Relaxed surfaces of Ra2CeOsO6 (R-3m)

Miller indices refer to the conventional cell with roughly a = 6.1 Å, c = 45.7 Å. A slab's termination, or an adsorbate's site, needn't be the most stable one. Unless it was free, the lattice is the bulk crystal's, which may come from another functional.

A (10-14) slab (6 Ce, 36 O, 6 Os and 12 Ra atoms, net moment 0.3 μB), relaxed in r2SCAN with the first 32 atoms held:
60
Lattice="6.1216 0 0 0 16.6992 0 0 0 26.8343" pbc="T T F"
Ce 3.061 2.867 9.762
Os 3.061 11.216 9.762
O 1.51 4.435 10.016
O 4.611 4.435 10.016
Ce 0 6.008 10.244
O 1.642 7.549 10.565
O 4.48 7.549 10.565
O 3.061 13.073 10.659
Os 3.061 8.896 10.845
Ra 0 12.898 10.925
O 1.672 10.369 11.034
O 4.45 10.369 11.034
Ra 3.061 15.838 11.505
O 0 16.08 11.529
Ra 0 2.41 11.926
O 3.061 2.432 11.939
O 0 5.544 12.386
Ra 3.061 5.566 12.399
O 3.061 8.596 12.796
Ra 0 8.838 12.82
O 1.389 14.306 13.291
O 4.733 14.306 13.291
Ra 3.061 11.778 13.399
Os 0 15.78 13.48
O 0 11.602 13.666
O 1.419 0.427 13.76
O 4.702 0.427 13.76
Ce 3.061 1.968 14.081
O 1.551 3.541 14.309
O 4.571 3.541 14.309
Ce 0 5.11 14.562
Os 0 13.459 14.562
O 3.06 13.933 6.817
Ra 0 13.637 6.959
O 0.003 16.287 7.105
Ra 3.059 16.55 7.249
O 1.575 12.086 8.598
O 4.547 12.086 8.598
Os 3.061 13.513 8.69
O 3.061 9.45 8.895
Ra 0 9.679 8.944
O 1.65 14.855 9.043
O 4.472 14.855 9.042
Ce 0 16.482 9.215
O 1.645 1.26 9.349
O 4.475 1.26 9.347
O 1.414 6.716 14.978
O 4.706 6.716 14.975
Ce 3.06 8.193 15.11
O 1.411 9.821 15.284
O 4.711 9.82 15.282
Ra 3.06 14.996 15.381
O 0 15.226 15.43
Os 0 11.162 15.634
O 1.486 12.589 15.726
O 4.636 12.589 15.726
Ra 6.119 8.125 17.075
O 3.066 8.388 17.219
Ra 3.061 11.039 17.366
O -0.001 10.743 17.508

A (10-14) slab with CO added as an adsorbate (1 C, 6 Ce, 37 O, 6 Os and 12 Ra atoms), relaxed in r2SCAN with the first 16 atoms held:
62
Lattice="6.1216 0 0 0 16.6992 0 0 0 26.8343" pbc="T T F"
O 3.06 13.933 6.822
Ra 0 13.637 6.963
O 0.003 16.287 7.11
Ra 3.059 16.55 7.254
O 1.575 12.086 8.603
O 4.547 12.086 8.603
Os 3.061 13.513 8.695
O 3.061 9.45 8.9
Ra 0 9.679 8.949
O 1.65 14.855 9.048
O 4.472 14.855 9.046
Ce 0 16.482 9.219
O 1.645 1.26 9.354
O 4.475 1.26 9.352
Ce 3.061 2.867 9.767
Os 3.061 11.216 9.767
O 1.525 4.344 10.306
O 4.596 4.344 10.305
Ce 0 5.953 10.337
O 1.565 7.536 10.5
O 4.557 7.537 10.499
O 3.061 13.041 10.696
Os 3.061 8.823 10.809
O 1.657 10.335 10.998
O 4.466 10.335 10.997
Ra 0 13.083 11.005
Ra 3.061 15.942 11.465
O 6.119 16.238 11.469
O 3.063 2.213 11.846
Ra 0 2.388 11.925
Ra 3.061 5.62 12.384
O 6.121 5.881 12.511
O 3.063 8.44 12.844
Ra 0 8.817 12.805
Ra 3.062 11.618 13.229
O 1.413 14.422 13.256
O 4.706 14.423 13.267
O 6.12 11.703 13.47
Os 6.12 15.918 13.484
O 1.493 0.503 13.797
O 4.624 0.501 13.805
Ce 3.06 2.089 14.006
O 1.535 3.687 14.02
O 4.585 3.688 14.021
Os 0.006 13.518 14.445
Ce 0 5.154 14.583
Ce 3.062 8.185 15.142
O 1.412 6.69 15.186
O 4.713 6.693 15.19
O 1.405 9.85 15.166
O 4.716 9.855 15.172
Ra 3.064 15.052 15.33
O 0.017 15.253 15.389
Os 0.003 11.218 15.467
O 1.512 12.604 15.526
O 4.627 12.611 15.539
Ra 0.002 8.217 17.093
O 3.056 8.54 17.221
Ra 3.055 11.173 17.249
O 0.003 10.869 17.344
C 5.297 14.358 17.815
O 0.222 14.18 18.207

A (10-14) slab with H2O added as an adsorbate (6 Ce, 2 H, 37 O, 6 Os and 12 Ra atoms), relaxed in r2SCAN with the first 16 atoms held:
63
Lattice="6.1216 0 0 0 16.6992 0 0 0 26.8343" pbc="T T F"
O 3.06 13.933 6.822
Ra 0 13.637 6.963
O 0.003 16.287 7.11
Ra 3.059 16.55 7.254
O 1.575 12.086 8.603
O 4.547 12.086 8.603
Os 3.061 13.513 8.695
O 3.061 9.45 8.9
Ra 0 9.679 8.949
O 1.65 14.855 9.048
O 4.472 14.855 9.046
Ce 0 16.482 9.219
O 1.645 1.26 9.354
O 4.475 1.26 9.352
Ce 3.061 2.867 9.767
Os 3.061 11.216 9.767
O 1.527 4.345 10.276
O 4.601 4.342 10.301
Ce 0.003 5.951 10.33
O 1.552 7.545 10.487
O 4.548 7.532 10.524
O 3.061 13.04 10.695
Os 3.048 8.826 10.808
O 1.652 10.341 10.992
O 4.456 10.334 11.003
Ra 6.118 13.075 11.016
Ra 3.059 15.943 11.464
O 0.003 16.232 11.47
O 3.056 2.22 11.851
Ra 0.004 2.39 11.931
Ra 3.072 5.608 12.389
O 0.049 5.844 12.493
O 3.014 8.461 12.835
Ra 6.099 8.803 12.832
Ra 3.044 11.64 13.242
O 1.412 14.404 13.27
O 4.704 14.411 13.261
O 0.001 11.684 13.479
Os 6.121 15.906 13.485
O 1.499 0.488 13.802
O 4.624 0.49 13.796
Ce 3.063 2.087 14.012
O 1.538 3.69 14.032
O 4.6 3.681 14.022
Os 6.111 13.505 14.461
Ce 0.004 5.159 14.577
O 4.641 6.723 14.941
Ce 3.042 8.203 15.063
O 1.423 6.729 15.15
O 4.646 9.873 15.164
O 1.404 9.84 15.257
Ra 3.055 15.055 15.312
O 6.111 15.241 15.388
Os 6.086 11.212 15.486
O 4.586 12.609 15.531
O 1.483 12.594 15.556
Ra 6.089 8.194 17.28
O 6.038 10.907 17.346
Ra 3.035 11.174 17.295
O 3.303 8.482 17.365
H 2.745 8.2 18.171
O 1.6 7.988 19.229
H 1.932 7.751 20.098

A (10-14) slab with H2O added as an adsorbate (6 Ce, 2 H, 37 O, 6 Os and 12 Ra atoms), relaxed in r2SCAN with the first 16 atoms held:
63
Lattice="6.1216 0 0 0 16.6992 0 0 0 26.8343" pbc="T T F"
O 3.06 13.933 6.822
Ra 0 13.637 6.963
O 0.003 16.287 7.11
Ra 3.059 16.55 7.254
O 1.575 12.086 8.603
O 4.547 12.086 8.603
Os 3.061 13.513 8.695
O 3.061 9.45 8.9
Ra 0 9.679 8.949
O 1.65 14.855 9.048
O 4.472 14.855 9.046
Ce 0 16.482 9.219
O 1.645 1.26 9.354
O 4.475 1.26 9.352
Ce 3.061 2.867 9.767
Os 3.061 11.216 9.767
O 1.524 4.345 10.289
O 4.597 4.343 10.309
Ce 6.12 5.953 10.331
O 1.553 7.544 10.49
O 4.546 7.533 10.517
O 3.061 13.04 10.696
Os 3.049 8.826 10.812
O 1.652 10.342 10.996
O 4.46 10.335 11.003
Ra 0.005 13.078 11.011
Ra 3.065 15.941 11.456
O 0.001 16.235 11.466
O 3.054 2.211 11.845
Ra 0.002 2.385 11.919
Ra 3.063 5.624 12.388
O 0.024 5.868 12.501
O 3.026 8.452 12.846
Ra 6.099 8.809 12.814
Ra 3.063 11.62 13.238
O 1.433 14.422 13.256
O 4.72 14.406 13.255
O 0.029 11.695 13.492
Os 0.005 15.908 13.481
O 1.494 0.497 13.798
O 4.621 0.483 13.796
Ce 3.058 2.084 14.004
O 1.54 3.693 14.026
O 4.595 3.669 14.002
Os 0.021 13.518 14.454
Ce 6.108 5.146 14.57
O 4.619 6.666 15.068
Ce 3.012 8.196 15.134
O 1.347 6.717 15.207
O 1.415 9.85 15.2
O 4.716 9.853 15.164
Ra 3.076 15.063 15.299
O 0.011 15.249 15.386
Os 0.016 11.209 15.485
O 4.649 12.623 15.544
O 1.51 12.608 15.562
Ra 5.971 8.134 17.111
O 3.145 8.519 17.257
Ra 3.164 11.22 17.261
O 6.097 10.841 17.369
H 2.207 8.992 18.537
H 1.013 10.038 18.714
O 1.584 9.416 19.21

A (10-14) slab with H2O added as an adsorbate (6 Ce, 2 H, 37 O, 6 Os and 12 Ra atoms), relaxed in r2SCAN with the first 16 atoms held:
63
Lattice="6.1216 0 0 0 16.6992 0 0 0 26.8343" pbc="T T F"
O 3.06 13.933 6.822
Ra 0 13.637 6.963
O 0.003 16.287 7.11
Ra 3.059 16.55 7.254
O 1.575 12.086 8.603
O 4.547 12.086 8.603
Os 3.061 13.513 8.695
O 3.061 9.45 8.9
Ra 0 9.679 8.949
O 1.65 14.855 9.048
O 4.472 14.855 9.046
Ce 0 16.482 9.219
O 1.645 1.26 9.354
O 4.475 1.26 9.352
Ce 3.061 2.867 9.767
Os 3.061 11.216 9.767
O 1.525 4.345 10.303
O 4.596 4.344 10.304
Ce 0 5.954 10.335
O 1.564 7.538 10.498
O 4.556 7.538 10.499
O 3.06 13.041 10.696
Os 3.059 8.825 10.81
O 1.656 10.337 10.998
O 4.463 10.337 11.001
Ra 6.121 13.077 11.003
Ra 3.06 15.939 11.465
O 0.02 16.237 11.472
O 3.06 2.212 11.844
Ra 0 2.389 11.922
Ra 3.06 5.624 12.382
O 0 5.882 12.508
O 3.056 8.44 12.842
Ra 6.119 8.814 12.802
Ra 3.053 11.625 13.244
O 4.733 14.417 13.234
O 1.419 14.416 13.287
O 0.01 11.708 13.474
Os 0.006 15.916 13.483
O 1.498 0.501 13.803
O 4.631 0.506 13.788
Ce 3.061 2.094 14.002
O 1.535 3.688 14.014
O 4.584 3.689 14.014
Os 6.119 13.516 14.454
Ce 6.12 5.153 14.58
Ce 3.058 8.185 15.141
O 4.708 9.85 15.147
O 1.41 6.687 15.186
O 4.71 6.69 15.181
O 1.395 9.845 15.172
Ra 3.126 15.1 15.332
O 6.093 15.261 15.398
Os 6.11 11.202 15.469
O 4.614 12.605 15.534
O 1.485 12.599 15.596
H 1.257 13.544 17.006
Ra 0 8.197 17.098
O 3.073 8.533 17.22
H 0.687 14.904 17.198
O 6.086 10.839 17.341
Ra 3.098 11.164 17.297
O 1.339 14.316 17.625

A (10-14) slab with H2O added as an adsorbate (6 Ce, 2 H, 37 O, 6 Os and 12 Ra atoms, net moment 0.1 μB), relaxed in r2SCAN with the first 16 atoms held:
63
Lattice="6.1216 0 0 0 16.6992 0 0 0 26.8343" pbc="T T F"
O 3.06 13.933 6.822
Ra 0 13.637 6.963
O 0.003 16.287 7.11
Ra 3.059 16.55 7.254
O 1.575 12.086 8.603
O 4.547 12.086 8.603
Os 3.061 13.513 8.695
O 3.061 9.45 8.9
Ra 0 9.679 8.949
O 1.65 14.855 9.048
O 4.472 14.855 9.046
Ce 0 16.482 9.219
O 1.645 1.26 9.354
O 4.475 1.26 9.352
Ce 3.061 2.867 9.767
Os 3.061 11.216 9.767
O 1.527 4.348 10.258
O 4.603 4.344 10.312
Ce 0.003 5.952 10.331
O 4.538 7.53 10.546
O 1.542 7.553 10.473
O 3.061 13.038 10.695
Os 3.035 8.83 10.811
O 1.644 10.348 10.986
O 4.449 10.332 11.008
Ra 6.111 13.073 11.015
Ra 3.057 15.947 11.462
O 0.012 16.24 11.471
O 3.048 2.231 11.854
Ra 0.008 2.396 11.936
Ra 3.079 5.611 12.382
O 0.095 5.84 12.492
O 2.963 8.474 12.84
Ra 6.079 8.804 12.834
O 4.704 14.426 13.241
Ra 3.022 11.636 13.252
O 1.414 14.408 13.272
O 0.007 11.683 13.474
Os 0 15.914 13.482
O 1.499 0.49 13.809
O 4.627 0.497 13.791
Ce 3.068 2.094 14.016
O 4.611 3.678 14.029
O 1.551 3.703 14.056
Os 6.099 13.51 14.45
Ce 0.009 5.174 14.581
O 4.608 6.726 14.835
Ce 3.037 8.199 15.065
O 4.637 9.859 15.146
O 1.385 6.754 15.252
O 1.378 9.837 15.339
Ra 3.05 15.049 15.309
O 6.095 15.245 15.383
Os 6.046 11.226 15.486
O 4.554 12.62 15.48
O 1.447 12.597 15.567
Ra 0.033 8.303 17.322
O 5.901 10.956 17.34
O 3.397 8.343 17.366
Ra 2.969 11.16 17.37
H 2.896 8.473 18.217
O 1.803 9.254 19.165
H 1.838 9.23 20.123

A (10-14) slab (6 Ce, 36 O, 6 Os and 12 Ra atoms), relaxed in r2SCAN with the first 16 atoms held:
60
Lattice="6.1216 0 0 0 16.6992 0 0 0 26.8343" pbc="T T F"
O 3.06 13.933 6.822
Ra 0 13.637 6.963
O 0.003 16.287 7.11
Ra 3.059 16.55 7.254
O 1.575 12.086 8.603
O 4.547 12.086 8.603
Os 3.061 13.513 8.695
O 3.061 9.45 8.9
Ra 0 9.679 8.949
O 1.65 14.855 9.048
O 4.472 14.855 9.046
Ce 0 16.482 9.219
O 1.645 1.26 9.354
O 4.475 1.26 9.352
Ce 3.061 2.867 9.767
Os 3.061 11.216 9.767
O 1.525 4.345 10.307
O 4.597 4.345 10.308
Ce 0 5.954 10.338
O 1.564 7.538 10.499
O 4.556 7.537 10.501
O 3.061 13.041 10.696
Os 3.06 8.824 10.81
O 1.656 10.337 10.998
O 4.465 10.336 10.998
Ra 0 13.081 11.011
Ra 3.06 15.944 11.458
O 0 16.238 11.468
O 3.061 2.211 11.845
Ra 0 2.387 11.924
Ra 3.061 5.621 12.383
O 0.002 5.883 12.511
O 3.059 8.441 12.845
Ra 6.12 8.821 12.808
Ra 3.06 11.617 13.233
O 1.416 14.42 13.261
O 4.705 14.42 13.26
O 0 11.701 13.48
Os 0 15.915 13.484
O 1.497 0.497 13.801
O 4.624 0.497 13.801
Ce 3.061 2.087 14.005
O 1.536 3.687 14.019
O 4.587 3.686 14.02
Os 0 13.521 14.455
Ce 0 5.152 14.58
Ce 3.059 8.18 15.141
O 1.41 6.689 15.191
O 4.71 6.692 15.183
O 1.405 9.853 15.179
O 4.714 9.854 15.176
Ra 3.06 15.052 15.301
O 0 15.254 15.388
Os 6.12 11.221 15.477
O 1.503 12.612 15.544
O 4.618 12.613 15.544
Ra 6.117 8.216 17.091
O 3.066 8.526 17.224
Ra 3.06 11.152 17.241
O 6.119 10.865 17.355
